Relaxed structures from a DFT study of MoOCl4 adsorbed on bare TiN(100)

They can include metastable forms and reference structures, such as a clean host or a free molecule. Learned potentials proposed many of the starting structures, and made any amorphous part.

A slab (4 Cl, 1 Mo, 52 N, 1 O and 52 Ti atoms), relaxed in r2SCAN+rVV10 with the first 52 atoms held:
110
Lattice="10.77 0 0 0 10.77 0 0 0 27" pbc="T T F"
N 0 0 5
Ti 2.071 0.414 5
N 4.142 0.828 5
Ti 6.213 1.243 5
N 8.285 1.657 5
Ti 10.356 2.071 5
N 1.657 2.485 5
Ti 3.728 2.9 5
N 5.799 3.314 5
Ti 7.87 3.728 5
N 9.941 4.142 5
Ti 1.243 4.557 5
N 3.314 4.971 5
Ti 5.385 5.385 5
N 7.456 5.799 5
Ti 9.527 6.213 5
N 0.828 6.628 5
Ti 2.9 7.042 5
N 4.971 7.456 5
Ti 7.042 7.87 5
N 9.113 8.285 5
Ti 0.414 8.699 5
N 2.485 9.113 5
Ti 4.557 9.527 5
N 6.628 9.941 5
Ti 8.699 10.356 5
Ti 0 0 7.112
N 2.071 0.414 7.112
Ti 4.142 0.828 7.112
N 6.213 1.243 7.112
Ti 8.285 1.657 7.112
N 10.356 2.071 7.112
Ti 1.657 2.485 7.112
N 3.728 2.9 7.112
Ti 5.799 3.314 7.112
N 7.87 3.728 7.112
Ti 9.941 4.142 7.112
N 1.243 4.557 7.112
Ti 3.314 4.971 7.112
N 5.385 5.385 7.112
Ti 7.456 5.799 7.112
N 9.527 6.213 7.112
Ti 0.828 6.628 7.112
N 2.9 7.042 7.112
Ti 4.971 7.456 7.112
N 7.042 7.87 7.112
Ti 9.113 8.285 7.112
N 0.414 8.699 7.112
Ti 2.485 9.113 7.112
N 4.557 9.527 7.112
Ti 6.628 9.941 7.112
N 8.699 10.356 7.112
N 0.001 0 9.246
Ti 2.103 0.393 9.22
Ti 6.198 1.204 9.211
N 8.281 1.652 9.241
Ti 10.363 2.071 9.222
N 1.658 2.482 9.237
Ti 3.729 2.884 9.207
N 5.8 3.308 9.239
Ti 7.875 3.719 9.221
N 9.941 4.141 9.233
Ti 1.237 4.566 9.222
N 3.311 4.976 9.237
Ti 5.383 5.4 9.207
N 7.454 5.804 9.239
Ti 9.521 6.213 9.223
N 0.832 6.632 9.24
Ti 2.916 7.078 9.218
Ti 7.011 7.894 9.211
N 9.111 8.285 9.244
Ti 0.436 8.704 9.222
N 6.63 9.94 9.248
Ti 8.671 10.35 9.219
N 4.144 0.823 9.267
N 4.968 7.462 9.267
N 2.491 9.116 9.271
Ti 4.559 9.528 9.351
Ti 0.004 0.004 11.231
Ti 8.292 1.658 11.23
Ti 1.645 2.497 11.223
Ti 5.805 3.318 11.218
Ti 9.94 4.141 11.231
Ti 3.306 4.967 11.217
Ti 7.467 5.787 11.223
Ti 0.819 6.622 11.23
Ti 9.109 8.285 11.229
N 2.052 0.427 11.324
N 6.226 1.267 11.307
N 3.72 2.929 11.302
N 5.388 5.354 11.302
N 2.887 7.023 11.32
N 7.064 7.852 11.309
N 0.385 8.693 11.319
N 8.72 10.36 11.339
Ti 4.128 0.861 11.414
N 10.355 2.071 11.372
N 7.869 3.725 11.373
N 1.241 4.558 11.373
N 9.525 6.213 11.373
Ti 4.976 7.423 11.415
Ti 2.472 9.109 11.448
N 4.566 9.53 11.365
Ti 6.627 9.942 11.52
O 6.561 9.931 13.399
Mo 4.732 9.56 13.524
Cl 4.13 1.13 13.796
Cl 5.085 7.171 13.796
Cl 2.252 9.06 13.852
Cl 4.915 9.597 15.875

A slab (4 Cl, 1 Mo, 52 N, 1 O and 52 Ti atoms), relaxed in r2SCAN+rVV10 with the first 52 atoms held:
110
Lattice="10.77 0 0 0 10.77 0 0 0 27" pbc="T T F"
N 0 0 5
Ti 2.071 0.414 5
N 4.142 0.828 5
Ti 6.213 1.243 5
N 8.285 1.657 5
Ti 10.356 2.071 5
N 1.657 2.485 5
Ti 3.728 2.9 5
N 5.799 3.314 5
Ti 7.87 3.728 5
N 9.941 4.142 5
Ti 1.243 4.557 5
N 3.314 4.971 5
Ti 5.385 5.385 5
N 7.456 5.799 5
Ti 9.527 6.213 5
N 0.828 6.628 5
Ti 2.9 7.042 5
N 4.971 7.456 5
Ti 7.042 7.87 5
N 9.113 8.285 5
Ti 0.414 8.699 5
N 2.485 9.113 5
Ti 4.557 9.527 5
N 6.628 9.941 5
Ti 8.699 10.356 5
Ti 0 0 7.112
N 2.071 0.414 7.112
Ti 4.142 0.828 7.112
N 6.213 1.243 7.112
Ti 8.285 1.657 7.112
N 10.356 2.071 7.112
Ti 1.657 2.485 7.112
N 3.728 2.9 7.112
Ti 5.799 3.314 7.112
N 7.87 3.728 7.112
Ti 9.941 4.142 7.112
N 1.243 4.557 7.112
Ti 3.314 4.971 7.112
N 5.385 5.385 7.112
Ti 7.456 5.799 7.112
N 9.527 6.213 7.112
Ti 0.828 6.628 7.112
N 2.9 7.042 7.112
Ti 4.971 7.456 7.112
N 7.042 7.87 7.112
Ti 9.113 8.285 7.112
N 0.414 8.699 7.112
Ti 2.485 9.113 7.112
N 4.557 9.527 7.112
Ti 6.628 9.941 7.112
N 8.699 10.356 7.112
N 0.002 0.002 9.247
Ti 2.046 0.383 9.211
N 4.138 0.826 9.239
Ti 6.223 1.247 9.221
N 8.29 1.653 9.241
Ti 10.362 2.042 9.219
N 1.657 2.483 9.244
Ti 3.729 2.893 9.223
N 5.8 3.313 9.233
Ti 7.871 3.735 9.222
N 9.942 4.144 9.246
Ti 1.237 4.579 9.222
N 3.309 4.974 9.24
Ti 5.376 5.38 9.222
N 7.46 5.8 9.237
Ti 9.549 6.245 9.22
Ti 2.864 7.058 9.218
N 4.966 7.454 9.238
Ti 7.057 7.872 9.208
Ti 4.541 9.525 9.207
N 6.634 9.943 9.239
Ti 8.738 10.34 9.211
N 0.825 6.633 9.272
N 9.119 8.287 9.267
N 2.48 9.111 9.267
Ti 0.414 8.701 9.35
Ti 4.155 0.839 11.223
Ti 8.283 1.664 11.23
Ti 1.657 2.481 11.229
Ti 5.8 3.313 11.231
Ti 9.938 4.146 11.23
Ti 3.319 4.96 11.23
Ti 7.444 5.786 11.224
Ti 4.974 7.448 11.218
Ti 6.623 9.947 11.218
N 2.089 0.436 11.309
N 10.352 2.091 11.34
N 1.248 4.526 11.318
N 9.515 6.194 11.323
N 2.918 7.029 11.319
N 7.013 7.863 11.302
N 4.587 9.53 11.301
N 8.674 10.368 11.308
N 6.216 1.241 11.373
N 3.728 2.897 11.374
N 7.871 3.727 11.373
N 5.384 5.384 11.373
Ti 9.081 8.27 11.413
N 0.411 8.71 11.363
Ti 2.518 9.117 11.415
Ti -0.001 -0.001 11.531
Ti 0.833 6.617 11.452
O 0.014 10.696 13.399
Mo 0.386 8.859 13.522
Cl 8.812 8.27 13.795
Cl 2.775 9.219 13.795
Cl 0.88 6.385 13.853
Cl 0.348 9.046 15.874

A slab (4 Cl, 1 Mo, 52 N, 1 O and 52 Ti atoms), relaxed in r2SCAN+rVV10 with the first 52 atoms held:
110
Lattice="10.77 0 0 0 10.77 0 0 0 27" pbc="T T F"
N 0 0 5
Ti 2.071 0.414 5
N 4.142 0.828 5
Ti 6.213 1.243 5
N 8.285 1.657 5
Ti 10.356 2.071 5
N 1.657 2.485 5
Ti 3.728 2.9 5
N 5.799 3.314 5
Ti 7.87 3.728 5
N 9.941 4.142 5
Ti 1.243 4.557 5
N 3.314 4.971 5
Ti 5.385 5.385 5
N 7.456 5.799 5
Ti 9.527 6.213 5
N 0.828 6.628 5
Ti 2.9 7.042 5
N 4.971 7.456 5
Ti 7.042 7.87 5
N 9.113 8.285 5
Ti 0.414 8.699 5
N 2.485 9.113 5
Ti 4.557 9.527 5
N 6.628 9.941 5
Ti 8.699 10.356 5
Ti 0 0 7.112
N 2.071 0.414 7.112
Ti 4.142 0.828 7.112
N 6.213 1.243 7.112
Ti 8.285 1.657 7.112
N 10.356 2.071 7.112
Ti 1.657 2.485 7.112
N 3.728 2.9 7.112
Ti 5.799 3.314 7.112
N 7.87 3.728 7.112
Ti 9.941 4.142 7.112
N 1.243 4.557 7.112
Ti 3.314 4.971 7.112
N 5.385 5.385 7.112
Ti 7.456 5.799 7.112
N 9.527 6.213 7.112
Ti 0.828 6.628 7.112
N 2.9 7.042 7.112
Ti 4.971 7.456 7.112
N 7.042 7.87 7.112
Ti 9.113 8.285 7.112
N 0.414 8.699 7.112
Ti 2.485 9.113 7.112
N 4.557 9.527 7.112
Ti 6.628 9.941 7.112
N 8.699 10.356 7.112
Ti 2.071 0.407 9.222
N 4.141 0.829 9.233
Ti 6.212 1.249 9.223
N 8.285 1.659 9.244
Ti 10.35 2.1 9.219
N 1.652 2.489 9.241
Ti 3.719 2.895 9.221
N 5.804 3.316 9.239
Ti 7.895 3.759 9.211
N 9.94 4.141 9.248
Ti 1.204 4.572 9.211
N 3.308 4.97 9.239
Ti 5.4 5.387 9.207
Ti 2.885 7.041 9.207
N 4.975 7.459 9.238
Ti 7.078 7.854 9.218
Ti 0.393 8.667 9.22
N 2.482 9.112 9.237
Ti 4.566 9.533 9.222
N 6.632 9.938 9.24
Ti 8.704 10.334 9.222
N 0 10.769 9.246
N 7.462 5.801 9.267
N 0.823 6.626 9.267
N 9.116 8.279 9.272
Ti 9.527 6.211 9.352
Ti 4.141 0.83 11.231
Ti 8.285 1.661 11.229
Ti 1.658 2.478 11.23
Ti 5.786 3.303 11.223
Ti 3.318 4.965 11.218
Ti 4.967 7.464 11.217
Ti 2.498 9.126 11.223
Ti 6.622 9.951 11.23
Ti 0.004 10.766 11.231
N 10.36 2.051 11.339
N 7.852 3.706 11.309
N 1.267 4.544 11.307
N 5.354 5.382 11.302
N 2.929 7.05 11.302
N 7.023 7.883 11.319
N 0.427 8.718 11.323
N 8.693 10.386 11.319
N 2.071 0.415 11.373
N 6.214 1.245 11.374
N 3.725 2.901 11.373
Ti 7.423 5.795 11.414
N 9.53 6.203 11.364
Ti 0.861 6.643 11.413
N 4.558 9.529 11.373
Ti 9.942 4.143 11.527
Ti 9.109 8.297 11.451
O 9.928 4.215 13.399
Mo 9.557 6.049 13.522
Cl 7.168 5.692 13.795
Cl 1.13 6.642 13.795
Cl 9.062 8.525 13.852
Cl 9.595 5.861 15.874

A slab (4 Cl, 1 Mo, 52 N, 1 O and 52 Ti atoms, net moment 1.4 μB), relaxed in r2SCAN+rVV10 with the first 52 atoms held:
110
Lattice="10.77 0 0 0 10.77 0 0 0 27" pbc="T T F"
N 0 0 5
Ti 2.071 0.414 5
N 4.142 0.828 5
Ti 6.213 1.243 5
N 8.285 1.657 5
Ti 10.356 2.071 5
N 1.657 2.485 5
Ti 3.728 2.9 5
N 5.799 3.314 5
Ti 7.87 3.728 5
N 9.941 4.142 5
Ti 1.243 4.557 5
N 3.314 4.971 5
Ti 5.385 5.385 5
N 7.456 5.799 5
Ti 9.527 6.213 5
N 0.828 6.628 5
Ti 2.9 7.042 5
N 4.971 7.456 5
Ti 7.042 7.87 5
N 9.113 8.285 5
Ti 0.414 8.699 5
N 2.485 9.113 5
Ti 4.557 9.527 5
N 6.628 9.941 5
Ti 8.699 10.356 5
Ti 0 0 7.112
N 2.071 0.414 7.112
Ti 4.142 0.828 7.112
N 6.213 1.243 7.112
Ti 8.285 1.657 7.112
N 10.356 2.071 7.112
Ti 1.657 2.485 7.112
N 3.728 2.9 7.112
Ti 5.799 3.314 7.112
N 7.87 3.728 7.112
Ti 9.941 4.142 7.112
N 1.243 4.557 7.112
Ti 3.314 4.971 7.112
N 5.385 5.385 7.112
Ti 7.456 5.799 7.112
N 9.527 6.213 7.112
Ti 0.828 6.628 7.112
N 2.9 7.042 7.112
Ti 4.971 7.456 7.112
N 7.042 7.87 7.112
Ti 9.113 8.285 7.112
N 0.414 8.699 7.112
Ti 2.485 9.113 7.112
N 4.557 9.527 7.112
Ti 6.628 9.941 7.112
N 8.699 10.356 7.112
Ti 2.038 0.38 9.217
N 4.135 0.825 9.24
Ti 6.221 1.25 9.218
N 8.289 1.653 9.237
Ti 10.36 2.038 9.21
N 1.657 2.485 9.239
Ti 3.735 2.893 9.219
N 5.8 3.314 9.232
Ti 7.866 3.736 9.221
N 9.942 4.141 9.246
Ti 1.238 4.582 9.222
N 3.309 4.975 9.239
Ti 5.378 5.378 9.22
N 7.461 5.802 9.237
Ti 9.545 6.246 9.222
Ti 2.865 7.059 9.22
N 4.967 7.456 9.238
Ti 7.061 7.87 9.211
Ti 4.535 9.527 9.211
N 6.634 9.943 9.241
Ti 8.748 10.342 9.218
N 0.824 6.636 9.272
N 9.119 8.287 9.263
N 2.479 9.11 9.263
N 0.003 10.766 9.251
Ti 0.414 8.702 9.361
Ti 4.154 0.837 11.226
Ti 8.272 1.661 11.225
Ti 1.668 2.492 11.222
Ti 5.799 3.314 11.231
Ti 9.934 4.144 11.229
Ti 3.321 4.967 11.23
Ti 7.449 5.79 11.226
Ti 4.977 7.452 11.22
Ti 6.617 9.946 11.221
N 2.086 0.44 11.309
N 10.351 2.086 11.343
N 1.25 4.521 11.319
N 9.514 6.193 11.321
N 2.918 7.027 11.318
N 7.01 7.864 11.305
N 4.588 9.534 11.306
N 8.676 10.374 11.309
N 6.216 1.245 11.37
N 3.731 2.898 11.369
N 7.868 3.729 11.37
N 5.384 5.383 11.37
Ti 0.837 6.571 11.418
Ti 9.069 8.274 11.393
N 0.412 8.71 11.425
Ti 2.531 9.116 11.394
Ti 10.759 0.068 11.648
O 0.018 10.68 13.392
Mo 0.409 8.731 13.636
Cl 0.895 6.292 13.84
Cl 8.783 8.241 13.793
Cl 2.809 9.197 13.793
Cl 0.37 8.926 15.955

A slab (4 Cl, 1 Mo, 52 N, 1 O and 52 Ti atoms), relaxed in rev-vdW-DF2 with the first 52 atoms held:
110
Lattice="10.7851 0 0 0 10.7851 0 0 0 27.0378" pbc="T T F"
N 0 0 5.007
Ti 2.074 0.415 5.007
N 4.148 0.829 5.007
Ti 6.222 1.245 5.007
N 8.297 1.659 5.007
Ti 10.37 2.074 5.007
N 1.659 2.489 5.007
Ti 3.733 2.904 5.007
N 5.807 3.319 5.007
Ti 7.881 3.733 5.007
N 9.955 4.148 5.007
Ti 1.245 4.563 5.007
N 3.319 4.978 5.007
Ti 5.393 5.393 5.007
N 7.466 5.807 5.007
Ti 9.54 6.222 5.007
N 0.829 6.637 5.007
Ti 2.904 7.052 5.007
N 4.978 7.466 5.007
Ti 7.052 7.881 5.007
N 9.126 8.297 5.007
Ti 0.415 8.711 5.007
N 2.489 9.126 5.007
Ti 4.563 9.54 5.007
N 6.637 9.955 5.007
Ti 8.711 10.37 5.007
Ti 0 0 7.122
N 2.074 0.415 7.122
Ti 4.148 0.829 7.122
N 6.222 1.245 7.122
Ti 8.297 1.659 7.122
N 10.37 2.074 7.122
Ti 1.659 2.489 7.122
N 3.733 2.904 7.122
Ti 5.807 3.319 7.122
N 7.881 3.733 7.122
Ti 9.955 4.148 7.122
N 1.245 4.563 7.122
Ti 3.319 4.978 7.122
N 5.393 5.393 7.122
Ti 7.466 5.807 7.122
N 9.54 6.222 7.122
Ti 0.829 6.637 7.122
N 2.904 7.052 7.122
Ti 4.978 7.466 7.122
N 7.052 7.881 7.122
Ti 9.126 8.297 7.122
N 0.415 8.711 7.122
Ti 2.489 9.126 7.122
N 4.563 9.54 7.122
Ti 6.637 9.955 7.122
N 8.711 10.37 7.122
Ti 2.053 0.384 9.223
Ti 6.23 1.249 9.228
Ti 10.376 2.046 9.228
Ti 3.735 2.898 9.23
N 5.808 3.318 9.247
Ti 7.881 3.739 9.229
Ti 1.239 4.585 9.23
Ti 5.385 5.387 9.229
N 7.47 5.808 9.249
Ti 9.561 6.254 9.232
Ti 2.869 7.068 9.231
N 4.973 7.464 9.25
Ti 7.067 7.882 9.217
Ti 4.547 9.539 9.217
Ti 8.747 10.354 9.223
N 0.002 0.001 9.264
N 4.144 0.828 9.251
N 8.301 1.655 9.254
N 1.659 2.486 9.256
N 9.955 4.149 9.257
N 3.314 4.981 9.252
N 0.826 6.642 9.281
N 9.132 8.299 9.278
N 2.483 9.123 9.278
N 6.642 9.956 9.25
Ti 0.415 8.713 9.373
Ti 4.158 0.841 11.236
Ti 8.294 1.665 11.244
Ti 1.66 2.489 11.242
Ti 5.808 3.317 11.244
Ti 9.949 4.148 11.243
Ti 3.326 4.97 11.243
Ti 7.457 5.795 11.237
Ti 4.982 7.458 11.231
Ti 6.631 9.962 11.23
N 2.094 0.436 11.327
N 1.25 4.535 11.337
N 9.526 6.203 11.342
N 2.923 7.039 11.339
N 7.023 7.873 11.319
N 4.593 9.543 11.319
N 8.685 10.382 11.326
N 6.224 1.243 11.386
N 10.366 2.096 11.355
N 3.734 2.902 11.387
N 7.881 3.732 11.386
N 5.392 5.39 11.387
Ti 0.836 6.607 11.438
Ti 9.088 8.284 11.419
N 0.413 8.718 11.398
Ti 2.527 9.132 11.419
Ti 10.784 0.008 11.495
O 0.011 10.726 13.418
Mo 0.376 8.91 13.549
Cl 8.819 8.295 13.815
Cl 2.774 9.244 13.815
Cl 0.874 6.416 13.858
Cl 0.346 9.061 15.902

A slab (4 Cl, 1 Mo, 52 N, 1 O and 52 Ti atoms, net moment 1.4 μB), relaxed in vdW-DF2 with the first 52 atoms held:
110
Lattice="11.0371 0 0 0 11.0371 0 0 0 27.6696" pbc="T T F"
N 0 0 5.124
Ti 2.122 0.424 5.124
N 4.245 0.849 5.124
Ti 6.367 1.274 5.124
N 8.491 1.698 5.124
Ti 10.613 2.122 5.124
N 1.698 2.547 5.124
Ti 3.821 2.972 5.124
N 5.943 3.396 5.124
Ti 8.065 3.821 5.124
N 10.188 4.245 5.124
Ti 1.274 4.67 5.124
N 3.396 5.094 5.124
Ti 5.519 5.519 5.124
N 7.641 5.943 5.124
Ti 9.763 6.367 5.124
N 0.849 6.792 5.124
Ti 2.972 7.217 5.124
N 5.094 7.641 5.124
Ti 7.217 8.065 5.124
N 9.339 8.491 5.124
Ti 0.424 8.915 5.124
N 2.547 9.339 5.124
Ti 4.67 9.763 5.124
N 6.792 10.188 5.124
Ti 8.915 10.613 5.124
Ti 0 0 7.288
N 2.122 0.424 7.288
Ti 4.245 0.849 7.288
N 6.367 1.274 7.288
Ti 8.491 1.698 7.288
N 10.613 2.122 7.288
Ti 1.698 2.547 7.288
N 3.821 2.972 7.288
Ti 5.943 3.396 7.288
N 8.065 3.821 7.288
Ti 10.188 4.245 7.288
N 1.274 4.67 7.288
Ti 3.396 5.094 7.288
N 5.519 5.519 7.288
Ti 7.641 5.943 7.288
N 9.763 6.367 7.288
Ti 0.849 6.792 7.288
N 2.972 7.217 7.288
Ti 5.094 7.641 7.288
N 7.217 8.065 7.288
Ti 9.339 8.491 7.288
N 0.424 8.915 7.288
Ti 2.547 9.339 7.288
N 4.67 9.763 7.288
Ti 6.792 10.188 7.288
N 8.915 10.613 7.288
Ti 6.376 1.281 9.438
Ti 10.618 2.084 9.436
Ti 3.828 2.963 9.439
Ti 8.061 3.83 9.442
Ti 5.51 5.511 9.441
Ti 7.243 8.067 9.44
Ti 4.641 9.763 9.44
Ti 2.077 0.376 9.457
N 4.236 0.846 9.477
N 8.495 1.693 9.475
N 1.698 2.547 9.476
N 5.944 3.396 9.469
N 10.188 4.244 9.484
Ti 1.268 4.704 9.452
N 3.391 5.1 9.476
N 7.647 5.947 9.475
Ti 9.791 6.414 9.462
N 0.844 6.805 9.511
Ti 2.922 7.243 9.459
N 5.09 7.641 9.475
N 9.35 8.494 9.504
N 2.536 9.335 9.504
N 6.797 10.19 9.478
Ti 8.98 10.591 9.457
N 0.003 11.03 9.479
Ti 0.424 8.916 9.665
Ti 4.256 0.868 11.503
Ti 8.468 1.698 11.503
Ti 1.716 2.564 11.498
Ti 5.943 3.397 11.51
Ti 10.173 4.237 11.506
Ti 3.414 5.092 11.507
Ti 7.633 5.924 11.504
Ti 5.111 7.63 11.496
Ti 6.771 10.198 11.496
N 2.137 0.457 11.586
N 6.368 1.278 11.636
N 10.607 2.136 11.62
N 3.824 2.972 11.634
N 8.061 3.82 11.637
N 1.283 4.632 11.594
N 5.519 5.516 11.637
N 9.75 6.342 11.6
N 2.993 7.2 11.596
N 7.184 8.059 11.578
N 4.702 9.773 11.579
N 8.889 10.636 11.586
Ti 0.859 6.71 11.727
Ti 9.272 8.479 11.704
N 0.422 8.928 11.741
Ti 2.615 9.342 11.705
Ti 11.022 0.107 11.975
O 0.021 10.944 13.746
Mo 0.418 8.958 14.004
Cl 0.917 6.449 14.206
Cl 8.991 8.444 14.159
Cl 2.89 9.426 14.159
Cl 0.377 9.158 16.371

A slab (52 N and 52 Ti atoms), relaxed in rev-vdW-DF2 with the first 52 atoms held:
104
Lattice="10.7851 0 0 0 10.7851 0 0 0 27.0378" pbc="T T F"
N 0 0 5.007
Ti 2.074 0.415 5.007
N 4.148 0.829 5.007
Ti 6.222 1.245 5.007
N 8.297 1.659 5.007
Ti 10.37 2.074 5.007
N 1.659 2.489 5.007
Ti 3.733 2.904 5.007
N 5.807 3.319 5.007
Ti 7.881 3.733 5.007
N 9.955 4.148 5.007
Ti 1.245 4.563 5.007
N 3.319 4.978 5.007
Ti 5.393 5.393 5.007
N 7.466 5.807 5.007
Ti 9.54 6.222 5.007
N 0.829 6.637 5.007
Ti 2.904 7.052 5.007
N 4.978 7.466 5.007
Ti 7.052 7.881 5.007
N 9.126 8.297 5.007
Ti 0.415 8.711 5.007
N 2.489 9.126 5.007
Ti 4.563 9.54 5.007
N 6.637 9.955 5.007
Ti 8.711 10.37 5.007
Ti 0 0 7.122
N 2.074 0.415 7.122
Ti 4.148 0.829 7.122
N 6.222 1.245 7.122
Ti 8.297 1.659 7.122
N 10.37 2.074 7.122
Ti 1.659 2.489 7.122
N 3.733 2.904 7.122
Ti 5.807 3.319 7.122
N 7.881 3.733 7.122
Ti 9.955 4.148 7.122
N 1.245 4.563 7.122
Ti 3.319 4.978 7.122
N 5.393 5.393 7.122
Ti 7.466 5.807 7.122
N 9.54 6.222 7.122
Ti 0.829 6.637 7.122
N 2.904 7.052 7.122
Ti 4.978 7.466 7.122
N 7.052 7.881 7.122
Ti 9.126 8.297 7.122
N 0.415 8.711 7.122
Ti 2.489 9.126 7.122
N 4.563 9.54 7.122
Ti 6.637 9.955 7.122
N 8.711 10.37 7.122
Ti 2.074 0.414 9.231
Ti 6.222 1.245 9.231
Ti 10.37 2.074 9.23
Ti 3.734 2.904 9.231
Ti 7.881 3.733 9.231
Ti 1.245 4.563 9.23
Ti 5.392 5.392 9.231
Ti 9.541 6.222 9.231
Ti 2.903 7.052 9.231
Ti 7.052 7.881 9.23
Ti 0.415 8.711 9.231
Ti 4.563 9.541 9.23
Ti 8.711 10.37 9.231
N 0 0 9.253
N 4.148 0.83 9.253
N 8.296 1.659 9.253
N 1.659 2.489 9.253
N 5.807 3.318 9.252
N 9.955 4.148 9.253
N 3.319 4.978 9.253
N 7.467 5.807 9.253
N 0.83 6.637 9.252
N 4.978 7.467 9.253
N 9.126 8.296 9.252
N 2.489 9.126 9.252
N 6.637 9.955 9.253
Ti 0 0 11.245
Ti 4.148 0.829 11.245
Ti 8.297 1.659 11.245
Ti 1.659 2.489 11.245
Ti 5.807 3.319 11.245
Ti 9.956 4.147 11.245
Ti 3.318 4.978 11.245
Ti 7.467 5.808 11.245
Ti 0.829 6.637 11.244
Ti 4.978 7.467 11.245
Ti 9.126 8.296 11.245
Ti 2.489 9.125 11.245
Ti 6.637 9.955 11.245
N 2.074 0.414 11.397
N 6.223 1.244 11.397
N 10.37 2.074 11.397
N 3.733 2.903 11.397
N 7.881 3.734 11.397
N 1.244 4.563 11.397
N 5.392 5.393 11.397
N 9.54 6.222 11.397
N 2.904 7.051 11.397
N 7.052 7.882 11.397
N 0.415 8.711 11.397
N 4.563 9.54 11.397
N 8.711 10.37 11.397
